Relaxed structures from a DFT study of these cases:
- a 2-atom Ti cluster on α-cristobalite SiO2(101) with 4.9 single silanols per nm²
- a single Ti adatom on α-cristobalite SiO2(101) with 4.9 single silanols per nm²
- a 3-atom Ti cluster on α-cristobalite SiO2(101) with 4.9 single silanols per nm²
- a 4-atom Ti cluster on α-cristobalite SiO2(101) with 4.9 single silanols per nm²
- a 5-atom Ti cluster on α-cristobalite SiO2(101) with 4.9 single silanols per nm²
- a 6-atom Ti cluster on α-cristobalite SiO2(101) with 4.9 single silanols per nm²

They can include metastable forms and reference structures, such as a clean host or a free molecule. Learned potentials proposed many of the starting structures, and made any amorphous part.

A slab (H16O64Si32Ti, net moment 2 μB), relaxed in r2SCAN+rVV10 with the first 40 atoms held:
113
Lattice="12.8567 0 0 -2.0524 12.6918 0 0 0 26.8" pbc="T T F"
H 7.08 2.814 2
H 3.353 5.987 2
H -0.375 9.16 2
H 8.755 12.333 2
H 1.73 0.184 2.474
H 10.859 3.357 2.474
H 7.132 6.53 2.474
H 3.405 9.703 2.474
O 5.86 1.102 3.332
O 2.133 4.275 3.332
O 11.262 7.448 3.332
O 7.535 10.621 3.332
Si 6.589 2.542 3.355
Si 2.862 5.715 3.355
Si -0.866 8.888 3.355
Si 8.264 12.061 3.355
Si 2.254 0.294 3.843
O 9.267 0.518 3.774
Si 11.383 3.467 3.843
O 5.539 3.691 3.774
Si 7.656 6.64 3.843
O 1.812 6.864 3.774
Si 3.929 9.813 3.843
O 10.941 10.037 3.774
O 0 2.816 3.898
O 9.129 5.989 3.898
O 5.402 9.162 3.898
O 1.675 12.335 3.898
Si 5.232 0.017 4.345
O 2.383 1.84 4.29
Si 1.505 3.19 4.345
O 11.512 5.013 4.29
Si 10.634 6.363 4.345
O 7.785 8.186 4.29
Si 6.907 9.536 4.345
O 4.058 11.359 4.29
O 7.806 2.578 4.414
O 4.078 5.75 4.414
O 0.351 8.923 4.414
O 9.48 12.096 4.414
Si 1.655 8.068 4.843
Si 9.105 1.716 4.854
O 10.408 2.673 4.865
Si 5.375 4.891 4.851
O 6.68 5.844 4.864
O 2.952 9.026 4.863
Si 10.779 11.237 4.851
O -0.777 12.196 4.865
O 5.26 0.67 5.819
O 1.488 3.811 5.84
O 10.671 6.997 5.83
O 6.932 10.191 5.819
O 8.926 1.112 6.342
O 5.143 4.323 6.343
O 1.494 7.478 6.337
O 10.596 10.645 6.345
O 1.677 11.786 7.244
Si 4.574 0.474 7.26
Si 0.87 3.64 7.318
O 9.192 5.377 7.264
Si 9.994 6.776 7.276
O 5.498 8.543 7.255
Si 6.274 9.963 7.271
O 0.044 2.245 7.388
O 3.602 1.72 7.579
O 8.996 8.006 7.591
O 5.253 11.168 7.608
O -0.097 4.897 7.654
Si 2.006 7.78 7.842
Si 9.383 1.358 7.878
Si 5.682 4.538 7.856
Si 11.086 10.862 7.873
O 7.14 3.885 8.012
O 3.446 7.126 8.139
O 2.144 9.359 8.123
O -0.299 10.253 8.122
O 10.85 0.728 8.154
O 9.513 2.928 8.192
O 5.831 6.106 8.211
O -1.655 12.442 8.207
Si 1.241 10.68 8.349
O 5.728 0.451 8.395
Si 12.391 1.094 8.402
O 2.053 3.665 8.415
Si 8.665 4.293 8.359
O 11.153 6.806 8.417
Si 5.003 7.479 8.379
O 7.444 9.99 8.391
Si -0.315 6.064 8.748
Si 8.757 9.114 8.75
O 8.326 0.598 8.837
Si 3.378 2.807 8.763
O 0.912 7.103 8.826
O 10.035 10.106 8.844
Si 5.004 12.292 8.75
O 4.652 3.795 8.859
O 8.816 4.939 9.837
O 1.46 11.267 9.846
O 5.232 8.117 9.856
O -0.186 1.575 9.976
O 3.032 2.072 10.169
H 6.134 8.07 10.201
O 8.401 8.387 10.16
H 2.367 11.256 10.18
O 4.641 11.594 10.175
H 0.719 1.394 10.299
O -0.401 5.441 10.29
H 9.492 4.496 10.411
H 8.82 7.54 10.356
H 3.653 1.432 10.527
H 5.147 10.826 10.454
Ti 12.032 3.443 10.847
H 0.218 5.819 10.945

A slab (H16O64Si32Ti, net moment 2 μB), relaxed in r2SCAN+rVV10 with the first 40 atoms held:
113
Lattice="12.8567 0 0 -2.0524 12.6918 0 0 0 26.8" pbc="T T F"
H 7.08 2.814 2
H 3.353 5.987 2
H -0.375 9.16 2
H 8.755 12.333 2
H 1.73 0.184 2.474
H 10.859 3.357 2.474
H 7.132 6.53 2.474
H 3.405 9.703 2.474
O 5.86 1.102 3.332
O 2.133 4.275 3.332
O 11.262 7.448 3.332
O 7.535 10.621 3.332
Si 6.589 2.542 3.355
Si 2.862 5.715 3.355
Si -0.866 8.888 3.355
Si 8.264 12.061 3.355
Si 2.254 0.294 3.843
O 9.267 0.518 3.774
Si 11.383 3.467 3.843
O 5.539 3.691 3.774
Si 7.656 6.64 3.843
O 1.812 6.864 3.774
Si 3.929 9.813 3.843
O 10.941 10.037 3.774
O 0 2.816 3.898
O 9.129 5.989 3.898
O 5.402 9.162 3.898
O 1.675 12.335 3.898
Si 5.232 0.017 4.345
O 2.383 1.84 4.29
Si 1.505 3.19 4.345
O 11.512 5.013 4.29
Si 10.634 6.363 4.345
O 7.785 8.186 4.29
Si 6.907 9.536 4.345
O 4.058 11.359 4.29
O 7.806 2.578 4.414
O 4.078 5.75 4.414
O 0.351 8.923 4.414
O 9.48 12.096 4.414
Si 10.777 11.241 4.843
Si 9.107 1.719 4.855
O 10.41 2.673 4.865
Si 5.38 4.891 4.859
O 6.68 5.849 4.863
Si 1.652 8.064 4.855
O 2.95 9.025 4.863
O -0.773 12.191 4.869
O 5.239 0.663 5.827
O 1.46 3.833 5.814
O 10.67 7.024 5.812
O 6.946 10.183 5.82
O 10.556 10.673 6.34
O 8.932 1.138 6.353
O 5.217 4.321 6.366
O 1.478 7.496 6.357
O 9.323 5.296 7.236
O 5.51 8.505 7.228
Si 4.634 0.438 7.302
Si 0.899 3.649 7.311
Si 10.035 6.75 7.265
Si 6.291 9.922 7.266
O 1.791 11.708 7.295
O 0.173 2.197 7.435
O 8.961 7.913 7.599
O 5.273 11.124 7.611
O 3.622 1.639 7.686
O -0.136 4.83 7.667
Si 9.448 1.32 7.88
Si 5.75 4.533 7.888
Si 1.981 7.687 7.887
Si 11.072 10.796 7.858
O -0.295 10.189 8.017
O 10.933 0.701 8.074
O 7.228 3.93 8.096
O 3.456 7.081 8.11
O 9.58 2.876 8.279
O 2.191 3.789 8.265
O 5.849 6.099 8.26
O 2.116 9.265 8.257
Si 1.231 10.6 8.326
O -1.615 12.356 8.326
O 5.826 0.447 8.387
Si 12.453 1.078 8.45
Si 8.777 4.275 8.379
O 11.198 6.846 8.378
Si 4.998 7.465 8.369
O 7.46 9.936 8.386
Si 3.403 2.847 8.748
Si 8.753 9.036 8.749
O 8.421 0.52 8.84
Si -0.363 5.969 8.811
O 10.055 10.005 8.824
Si 5.07 12.248 8.762
O 4.74 3.738 8.876
O 0.933 6.945 8.858
O 8.992 4.964 9.836
O 5.205 8.156 9.829
O 1.305 11.222 9.864
O -0.059 1.422 10.008
Ti 1.93 0.215 10.098
O 2.913 2.188 10.184
H 9.893 4.929 10.195
O -0.763 5.332 10.241
H 6.091 8.079 10.206
O 8.394 8.338 10.171
O 4.703 11.539 10.177
H 2.15 11.155 10.335
H 0.056 2.371 10.354
H 8.81 7.495 10.38
H 5.106 10.686 10.369
H -0.167 4.627 10.61
H 2.259 2.788 10.671

A slab (H16O64Si32Ti, net moment 2 μB), relaxed in PBEsol with the first 40 atoms held:
113
Lattice="12.8567 0 0 -2.0524 12.6918 0 0 0 26.8" pbc="T T F"
H 7.08 2.814 2
H 3.353 5.987 2
H -0.375 9.16 2
H 8.755 12.333 2
H 1.73 0.184 2.474
H 10.859 3.357 2.474
H 7.132 6.53 2.474
H 3.405 9.703 2.474
O 5.86 1.102 3.332
O 2.133 4.275 3.332
O 11.262 7.448 3.332
O 7.535 10.621 3.332
Si 6.589 2.542 3.355
Si 2.862 5.715 3.355
Si -0.866 8.888 3.355
Si 8.264 12.061 3.355
Si 2.254 0.294 3.843
O 9.267 0.518 3.774
Si 11.383 3.467 3.843
O 5.539 3.691 3.774
Si 7.656 6.64 3.843
O 1.812 6.864 3.774
Si 3.929 9.813 3.843
O 10.941 10.037 3.774
O 0 2.816 3.898
O 9.129 5.989 3.898
O 5.402 9.162 3.898
O 1.675 12.335 3.898
Si 5.232 0.017 4.345
O 2.383 1.84 4.29
Si 1.505 3.19 4.345
O 11.512 5.013 4.29
Si 10.634 6.363 4.345
O 7.785 8.186 4.29
Si 6.907 9.536 4.345
O 4.058 11.359 4.29
O 7.806 2.578 4.414
O 4.078 5.75 4.414
O 0.351 8.923 4.414
O 9.48 12.096 4.414
Si 9.107 1.714 4.872
O 10.412 2.676 4.88
Si 5.376 4.89 4.873
O 6.687 5.844 4.88
Si 1.658 8.069 4.859
O 2.96 9.028 4.878
Si 10.782 11.236 4.866
O -0.771 12.198 4.879
O 5.277 0.679 5.818
O 1.483 3.815 5.846
O 10.65 6.978 5.848
O 6.932 10.19 5.825
O 8.941 1.116 6.376
O 5.137 4.357 6.389
O 1.499 7.522 6.378
O 10.608 10.655 6.374
Si 4.547 0.485 7.241
O 1.62 11.808 7.21
Si 0.824 3.673 7.317
O 9.119 5.394 7.318
Si 9.951 6.782 7.295
O 5.478 8.524 7.254
Si 6.244 9.959 7.266
O -0.033 2.287 7.377
O 3.568 1.744 7.515
O -0.102 4.979 7.611
O 8.966 8.041 7.579
O 5.197 11.161 7.567
Si 9.331 1.367 7.942
Si 5.609 4.554 7.94
Si 1.957 7.845 7.906
Si 11.039 10.918 7.924
O 7.073 3.921 8.152
O 2.092 9.427 8.213
O -1.717 12.506 8.23
O 10.801 0.771 8.31
O 9.427 2.94 8.265
O 5.735 6.118 8.348
O 3.396 7.208 8.268
O -0.342 10.337 8.258
O 5.681 0.461 8.403
O 2 3.679 8.435
O 7.399 10.024 8.407
Si 1.209 10.772 8.401
Si 12.352 1.178 8.47
Si 8.613 4.327 8.454
O 11.098 6.83 8.456
Si 4.968 7.538 8.454
Si 4.941 12.256 8.745
Si 3.303 2.766 8.752
Si -0.359 6.087 8.768
Si 8.713 9.133 8.759
O 8.264 0.565 8.874
O 4.57 3.764 8.919
O 0.847 7.161 8.874
O 9.982 10.141 8.885
O 1.523 11.472 9.85
O 8.82 4.973 9.934
O 5.266 8.274 9.888
O -0.049 1.655 10.02
O 2.881 1.895 10.083
H 2.471 11.425 10.119
O 4.532 11.481 10.131
H 3.282 1.003 10.175
H 0.941 1.607 10.181
H 6.21 8.248 10.167
O 8.313 8.375 10.156
H 4.873 10.57 10.243
O -0.435 5.481 10.333
H 8.692 7.488 10.314
H 9.582 4.546 10.435
Ti 12.13 3.494 10.732
H 0.209 5.843 10.997

A slab (H16O64Si32Ti, net moment 2 μB), relaxed in rev-vdW-DF2 with the first 40 atoms held:
113
Lattice="12.8567 0 0 -2.0524 12.6918 0 0 0 26.8" pbc="T T F"
H 7.08 2.814 2
H 3.353 5.987 2
H -0.375 9.16 2
H 8.755 12.333 2
H 1.73 0.184 2.474
H 10.859 3.357 2.474
H 7.132 6.53 2.474
H 3.405 9.703 2.474
O 5.86 1.102 3.332
O 2.133 4.275 3.332
O 11.262 7.448 3.332
O 7.535 10.621 3.332
Si 6.589 2.542 3.355
Si 2.862 5.715 3.355
Si -0.866 8.888 3.355
Si 8.264 12.061 3.355
Si 2.254 0.294 3.843
O 9.267 0.518 3.774
Si 11.383 3.467 3.843
O 5.539 3.691 3.774
Si 7.656 6.64 3.843
O 1.812 6.864 3.774
Si 3.929 9.813 3.843
O 10.941 10.037 3.774
O 0 2.816 3.898
O 9.129 5.989 3.898
O 5.402 9.162 3.898
O 1.675 12.335 3.898
Si 5.232 0.017 4.345
O 2.383 1.84 4.29
Si 1.505 3.19 4.345
O 11.512 5.013 4.29
Si 10.634 6.363 4.345
O 7.785 8.186 4.29
Si 6.907 9.536 4.345
O 4.058 11.359 4.29
O 7.806 2.578 4.414
O 4.078 5.75 4.414
O 0.351 8.923 4.414
O 9.48 12.096 4.414
Si 9.106 1.713 4.873
O 10.416 2.674 4.892
Si 5.376 4.888 4.871
O 6.688 5.845 4.89
Si 1.656 8.064 4.863
O 2.96 9.027 4.889
Si 10.78 11.233 4.871
O -0.769 12.197 4.89
O 5.262 0.677 5.829
O 10.671 7.001 5.841
O 6.934 10.196 5.83
O 1.488 3.818 5.85
O 8.917 1.1 6.37
O 5.135 4.316 6.372
O 1.485 7.469 6.365
O 10.589 10.636 6.373
Si 4.568 0.47 7.276
Si 0.864 3.642 7.336
O 9.196 5.357 7.289
Si 9.986 6.774 7.293
O 5.507 8.519 7.273
Si 6.27 9.958 7.287
O 1.682 11.764 7.261
O 0.05 2.227 7.406
O 3.571 1.71 7.593
O 8.967 8.001 7.602
O 5.224 11.157 7.62
O -0.126 4.897 7.668
Si 9.385 1.335 7.916
Si 5.688 4.514 7.895
Si 2.013 7.76 7.88
Si 11.092 10.843 7.912
O 7.149 3.838 8.041
O 10.856 0.682 8.192
O 3.455 7.081 8.17
O 2.178 9.343 8.177
O -0.29 10.213 8.157
O 9.544 2.909 8.252
O 5.862 6.085 8.271
O -1.625 12.428 8.261
O 5.721 0.469 8.427
Si 12.399 1.081 8.443
O 2.049 3.69 8.445
Si 8.674 4.276 8.405
Si 5.014 7.462 8.421
O 7.437 10.009 8.425
Si 1.253 10.664 8.391
O 11.142 6.832 8.451
Si 3.361 2.795 8.796
Si -0.331 6.059 8.787
Si 8.742 9.103 8.784
Si 4.987 12.277 8.784
O 8.327 0.573 8.892
O 4.656 3.768 8.912
O 0.917 7.087 8.881
O 10.038 10.086 8.897
O 8.816 4.933 9.893
O 5.235 8.125 9.903
O 1.471 11.272 9.894
O -0.166 1.571 10.032
O 2.98 2.042 10.203
H 6.152 8.084 10.242
O 8.363 8.358 10.195
H 2.393 11.258 10.22
O 4.598 11.558 10.207
H 0.77 1.416 10.326
O -0.44 5.442 10.349
H 8.761 7.484 10.369
H 5.058 10.735 10.443
H 3.57 1.338 10.521
H 9.509 4.49 10.468
Ti 12.064 3.442 10.839
H 0.151 5.847 11.036

A slab (H16O64Si32Ti2, net moment 2 μB), relaxed in r2SCAN+rVV10 with the first 40 atoms held:
114
Lattice="12.8567 0 0 -2.0524 12.6918 0 0 0 26.8" pbc="T T F"
H 7.08 2.814 2
H 3.353 5.987 2
H -0.375 9.16 2
H 8.755 12.333 2
H 1.73 0.184 2.474
H 10.859 3.357 2.474
H 7.132 6.53 2.474
H 3.405 9.703 2.474
O 5.86 1.102 3.332
O 2.133 4.275 3.332
O 11.262 7.448 3.332
O 7.535 10.621 3.332
Si 6.589 2.542 3.355
Si 2.862 5.715 3.355
Si -0.866 8.888 3.355
Si 8.264 12.061 3.355
Si 2.254 0.294 3.843
O 9.267 0.518 3.774
Si 11.383 3.467 3.843
O 5.539 3.691 3.774
Si 7.656 6.64 3.843
O 1.812 6.864 3.774
Si 3.929 9.813 3.843
O 10.941 10.037 3.774
O 0 2.816 3.898
O 9.129 5.989 3.898
O 5.402 9.162 3.898
O 1.675 12.335 3.898
Si 5.232 0.017 4.345
O 2.383 1.84 4.29
Si 1.505 3.19 4.345
O 11.512 5.013 4.29
Si 10.634 6.363 4.345
O 7.785 8.186 4.29
Si 6.907 9.536 4.345
O 4.058 11.359 4.29
O 7.806 2.578 4.414
O 4.078 5.75 4.414
O 0.351 8.923 4.414
O 9.48 12.096 4.414
Si 9.107 1.719 4.847
Si 5.377 4.898 4.833
O 10.409 2.676 4.867
O 6.687 5.839 4.866
Si 1.663 8.062 4.864
O 2.942 9.043 4.86
Si 10.774 11.228 4.864
O -0.777 12.188 4.867
O 5.224 0.629 5.845
O 1.541 3.807 5.835
O 10.602 7.077 5.8
O 6.867 10.277 5.757
O 5.173 4.286 6.314
O 10.564 10.623 6.347
O 8.926 1.17 6.36
O 1.613 7.447 6.364
O 9.418 5.253 7.188
Si 4.657 0.416 7.339
O 0.293 2.044 7.323
Si 0.963 3.521 7.31
Si 10.032 6.774 7.28
O 5.554 8.606 7.31
Si 6.359 10.004 7.254
O 1.852 11.679 7.426
O 3.648 1.62 7.724
O -0.109 4.669 7.684
O 5.32 11.181 7.689
Si 5.782 4.54 7.779
O 8.859 7.739 7.835
Si 9.514 1.318 7.858
O 7.25 3.848 7.935
Si 2.159 7.606 7.897
Si 11.083 10.687 7.883
O 10.982 0.689 8
O -0.257 10.104 7.968
O 6.037 6.105 8.107
Si 8.785 4.215 8.236
O 3.65 7.058 8.203
O 7.679 10.142 8.151
O 9.652 2.874 8.302
O 11.304 6.809 8.285
O 2.159 9.189 8.285
O -1.627 12.25 8.328
O 5.882 0.519 8.396
Si 12.522 0.977 8.376
O 2.158 3.63 8.399
Si 1.245 10.52 8.377
Si 5.19 7.618 8.6
Si -0.285 5.91 8.719
Si 3.5 2.822 8.796
O 4.78 3.818 8.828
O 1.069 6.795 8.802
Si 5.132 12.338 8.785
O 8.504 0.575 8.875
O 10.141 9.828 8.864
Si 8.64 9.124 9.058
Ti 7.537 6.854 9.49
O 8.792 4.993 9.721
H 4.053 9.518 9.702
O -0.241 1.619 9.875
O 4.672 8.792 9.865
O 1.36 11.122 9.895
H 9.664 5.099 10.135
O -0.729 5.314 10.178
H 0.598 1.498 10.331
O 3.294 2.188 10.284
O 4.887 11.679 10.264
H -0.313 4.492 10.449
Ti 6.564 8.766 10.564
O 8.135 10.039 10.636
H 0.891 10.644 10.582
H 8.004 10.994 10.552
H 4.061 11.93 10.688
H 3.767 2.608 11.004

A slab (H16O64Si32Ti2, net moment 4 μB), relaxed in r2SCAN+rVV10 with the first 40 atoms held:
114
Lattice="12.8567 0 0 -2.0524 12.6918 0 0 0 26.8" pbc="T T F"
H 7.08 2.814 2
H 3.353 5.987 2
H -0.375 9.16 2
H 8.755 12.333 2
H 1.73 0.184 2.474
H 10.859 3.357 2.474
H 7.132 6.53 2.474
H 3.405 9.703 2.474
O 5.86 1.102 3.332
O 2.133 4.275 3.332
O 11.262 7.448 3.332
O 7.535 10.621 3.332
Si 6.589 2.542 3.355
Si 2.862 5.715 3.355
Si -0.866 8.888 3.355
Si 8.264 12.061 3.355
Si 2.254 0.294 3.843
O 9.267 0.518 3.774
Si 11.383 3.467 3.843
O 5.539 3.691 3.774
Si 7.656 6.64 3.843
O 1.812 6.864 3.774
Si 3.929 9.813 3.843
O 10.941 10.037 3.774
O 0 2.816 3.898
O 9.129 5.989 3.898
O 5.402 9.162 3.898
O 1.675 12.335 3.898
Si 5.232 0.017 4.345
O 2.383 1.84 4.29
Si 1.505 3.19 4.345
O 11.512 5.013 4.29
Si 10.634 6.363 4.345
O 7.785 8.186 4.29
Si 6.907 9.536 4.345
O 4.058 11.359 4.29
O 7.806 2.578 4.414
O 4.078 5.75 4.414
O 0.351 8.923 4.414
O 9.48 12.096 4.414
Si 9.097 1.72 4.84
Si 5.381 4.891 4.85
O 10.406 2.669 4.868
O 6.681 5.85 4.864
Si 1.653 8.065 4.853
O 2.954 9.02 4.865
Si 10.78 11.242 4.864
O -0.77 12.191 4.861
O 5.249 0.66 5.823
O 1.545 3.811 5.833
O 10.639 6.971 5.84
O 6.945 10.184 5.821
O 8.803 1.143 6.314
O 5.22 4.3 6.343
O 1.482 7.485 6.355
O 10.601 10.722 6.386
O 5.56 8.463 7.22
Si 4.627 0.403 7.287
O 0.158 2.086 7.251
Si 0.92 3.505 7.287
Si 10.032 6.728 7.31
Si 6.296 9.904 7.265
O 1.824 11.659 7.276
O 9.268 5.305 7.365
O -0.135 4.704 7.617
O 5.249 11.073 7.629
O 3.599 1.59 7.656
O 9.019 7.926 7.678
O 10.882 0.581 7.801
Si 9.42 1.243 7.798
Si 5.738 4.485 7.865
Si 2.008 7.682 7.876
Si 11.092 10.905 7.927
O 7.205 3.831 8.087
O 3.485 7.076 8.093
O -0.289 10.283 8.115
O 9.632 2.814 8.222
O 5.878 6.05 8.247
O 2.075 9.236 8.286
O 5.824 0.436 8.373
Si 12.323 1.101 8.363
O 2.083 3.562 8.406
Si 8.744 4.187 8.421
O 11.253 6.764 8.378
Si 5.037 7.425 8.354
O 7.462 9.933 8.387
Si 1.258 10.629 8.398
O -1.684 12.441 8.421
Si -0.291 5.884 8.696
O 8.418 0.484 8.81
Si 3.423 2.732 8.8
O 4.684 3.744 8.831
O 0.988 6.848 8.833
Si 8.783 9.093 8.777
Si 5.054 12.228 8.754
O 10.068 10.06 8.858
O 12.149 1.895 9.735
O 5.244 8.099 9.824
O 9.09 4.614 9.934
O 1.423 11.281 9.875
O -0.563 5.06 10.104
H 6.149 8.088 10.163
O 8.403 8.434 10.222
H 2.324 11.402 10.203
O 4.688 11.55 10.186
O 3.325 2.098 10.28
Ti 10.938 3.264 10.329
H 2.796 1.306 10.403
H 5.074 10.692 10.386
H 8.997 7.772 10.584
H -0.466 5.486 10.961
H 9.605 2.167 11.116
Ti 8.997 3.795 11.758
H 10.867 3.95 12.073

A slab (H16O64Si32Ti2, net moment 2 μB), relaxed in r2SCAN+rVV10 with the first 40 atoms held:
114
Lattice="12.8567 0 0 -2.0524 12.6918 0 0 0 26.8" pbc="T T F"
H 7.08 2.814 2
H 3.353 5.987 2
H -0.375 9.16 2
H 8.755 12.333 2
H 1.73 0.184 2.474
H 10.859 3.357 2.474
H 7.132 6.53 2.474
H 3.405 9.703 2.474
O 5.86 1.102 3.332
O 2.133 4.275 3.332
O 11.262 7.448 3.332
O 7.535 10.621 3.332
Si 6.589 2.542 3.355
Si 2.862 5.715 3.355
Si -0.866 8.888 3.355
Si 8.264 12.061 3.355
Si 2.254 0.294 3.843
O 9.267 0.518 3.774
Si 11.383 3.467 3.843
O 5.539 3.691 3.774
Si 7.656 6.64 3.843
O 1.812 6.864 3.774
Si 3.929 9.813 3.843
O 10.941 10.037 3.774
O 0 2.816 3.898
O 9.129 5.989 3.898
O 5.402 9.162 3.898
O 1.675 12.335 3.898
Si 5.232 0.017 4.345
O 2.383 1.84 4.29
Si 1.505 3.19 4.345
O 11.512 5.013 4.29
Si 10.634 6.363 4.345
O 7.785 8.186 4.29
Si 6.907 9.536 4.345
O 4.058 11.359 4.29
O 7.806 2.578 4.414
O 4.078 5.75 4.414
O 0.351 8.923 4.414
O 9.48 12.096 4.414
Si 1.647 8.064 4.848
Si 10.787 11.243 4.846
Si 9.104 1.717 4.858
O 10.405 2.674 4.861
Si 5.377 4.889 4.851
O 6.676 5.851 4.864
O 2.955 9.013 4.865
O -0.774 12.201 4.861
O 5.242 0.694 5.799
O 1.537 3.847 5.815
O 10.649 6.992 5.832
O 6.913 10.138 5.855
O 8.924 1.125 6.349
O 5.18 4.301 6.341
O 1.408 7.485 6.335
O 10.644 10.669 6.349
O 0.058 2.2 7.21
Si 4.619 0.436 7.258
Si 0.861 3.603 7.253
O 9.189 5.364 7.289
Si 9.998 6.76 7.285
O 5.463 8.523 7.334
Si 6.257 9.938 7.316
O 1.855 11.672 7.251
O 3.547 1.596 7.604
O -0.148 4.815 7.593
O 9.017 8.003 7.625
O 5.285 11.158 7.691
Si 9.412 1.348 7.883
Si 5.667 4.49 7.874
Si 1.913 7.675 7.857
Si -1.694 10.928 7.862
O 3.368 6.991 8.031
O 10.891 0.736 8.107
O 7.139 3.888 8.1
O -0.236 10.313 8.145
O 9.541 2.922 8.214
O 5.765 6.062 8.25
O 2.103 9.227 8.239
O -1.604 12.494 8.216
O 5.815 0.536 8.325
Si 4.887 7.403 8.344
Si 12.426 1.15 8.351
O 2.016 3.601 8.385
Si 8.677 4.274 8.389
O 11.159 6.784 8.41
Si 1.328 10.64 8.393
O 7.427 9.891 8.462
Si 3.333 2.731 8.742
Si 8.847 9.156 8.733
O 4.615 3.714 8.824
Si -0.38 5.912 8.76
O 0.883 6.921 8.848
O 10.09 10.164 8.809
Si 5.019 12.325 8.814
O 8.388 0.58 8.863
O -0.209 1.836 9.811
O 5.049 8.06 9.844
O 8.838 4.881 9.879
O 1.592 11.287 9.854
H 2.523 11.331 10.143
H 0.684 1.761 10.176
O 2.964 2.044 10.17
O -0.713 5.182 10.172
O 8.602 8.528 10.235
O 4.528 11.715 10.217
H -0.363 4.297 10.32
H 9.727 4.916 10.251
H 3.455 1.263 10.445
H 4.458 7.856 10.588
H 9.341 8.339 10.82
H 5.13 11.081 10.796
Ti 6.594 9.137 11.035
Ti 6.092 9.868 12.769

A slab (H16O64Si32Ti2, net moment 2 μB), relaxed in r2SCAN+rVV10 with the first 40 atoms held:
114
Lattice="12.8567 0 0 -2.0524 12.6918 0 0 0 26.8" pbc="T T F"
H 7.08 2.814 2
H 3.353 5.987 2
H -0.375 9.16 2
H 8.755 12.333 2
H 1.73 0.184 2.474
H 10.859 3.357 2.474
H 7.132 6.53 2.474
H 3.405 9.703 2.474
O 5.86 1.102 3.332
O 2.133 4.275 3.332
O 11.262 7.448 3.332
O 7.535 10.621 3.332
Si 6.589 2.542 3.355
Si 2.862 5.715 3.355
Si -0.866 8.888 3.355
Si 8.264 12.061 3.355
Si 2.254 0.294 3.843
O 9.267 0.518 3.774
Si 11.383 3.467 3.843
O 5.539 3.691 3.774
Si 7.656 6.64 3.843
O 1.812 6.864 3.774
Si 3.929 9.813 3.843
O 10.941 10.037 3.774
O 0 2.816 3.898
O 9.129 5.989 3.898
O 5.402 9.162 3.898
O 1.675 12.335 3.898
Si 5.232 0.017 4.345
O 2.383 1.84 4.29
Si 1.505 3.19 4.345
O 11.512 5.013 4.29
Si 10.634 6.363 4.345
O 7.785 8.186 4.29
Si 6.907 9.536 4.345
O 4.058 11.359 4.29
O 7.806 2.578 4.414
O 4.078 5.75 4.414
O 0.351 8.923 4.414
O 9.48 12.096 4.414
Si 1.646 8.064 4.848
Si 10.787 11.243 4.846
Si 9.104 1.717 4.857
O 10.405 2.674 4.862
Si 5.376 4.889 4.852
O 6.676 5.851 4.865
O 2.955 9.012 4.867
O -0.774 12.2 4.863
O 5.246 0.693 5.801
O 1.539 3.849 5.815
O 10.65 6.991 5.833
O 6.91 10.137 5.856
O 8.922 1.124 6.349
O 5.177 4.302 6.342
O 1.407 7.483 6.336
O 10.643 10.67 6.35
O 0.053 2.202 7.204
O 1.848 11.671 7.244
Si 4.615 0.434 7.256
Si 0.859 3.604 7.251
O 9.18 5.37 7.29
Si 9.996 6.762 7.286
O 5.458 8.525 7.34
Si 6.253 9.94 7.318
O 3.545 1.597 7.598
O -0.15 4.818 7.587
O 9.019 8.011 7.62
O 5.282 11.162 7.691
Si 9.412 1.349 7.882
Si 5.663 4.487 7.876
Si 1.91 7.673 7.859
Si -1.695 10.932 7.863
O 3.365 6.986 8.032
O 10.89 0.735 8.108
O 7.136 3.883 8.098
O -0.238 10.313 8.148
O 9.542 2.925 8.208
O 2.103 9.227 8.238
O -1.602 12.499 8.217
O 5.806 0.53 8.332
Si 12.425 1.154 8.348
O 5.763 6.059 8.255
Si 4.885 7.401 8.345
O 2.012 3.6 8.386
Si 8.674 4.275 8.387
O 11.155 6.784 8.414
Si 1.327 10.64 8.39
O 7.424 9.893 8.463
Si 3.327 2.726 8.743
Si 8.847 9.161 8.731
O 4.609 3.71 8.825
Si -0.384 5.91 8.761
O 0.878 6.921 8.85
O 10.088 10.172 8.812
Si 5.017 12.326 8.818
O 8.383 0.587 8.863
O -0.21 1.845 9.807
O 5.04 8.062 9.846
O 8.828 4.878 9.88
O 1.592 11.291 9.851
H 2.521 11.327 10.146
H 0.682 1.769 10.174
O 2.96 2.032 10.167
O -0.709 5.171 10.169
O 8.605 8.526 10.23
O 4.536 11.713 10.223
H -0.381 4.274 10.299
H 9.716 4.926 10.253
H 3.438 1.237 10.426
H 4.49 7.794 10.6
H 9.341 8.394 10.836
H 5.147 11.103 10.817
Ti 6.6 9.153 11.027
Ti 6.16 9.868 12.78
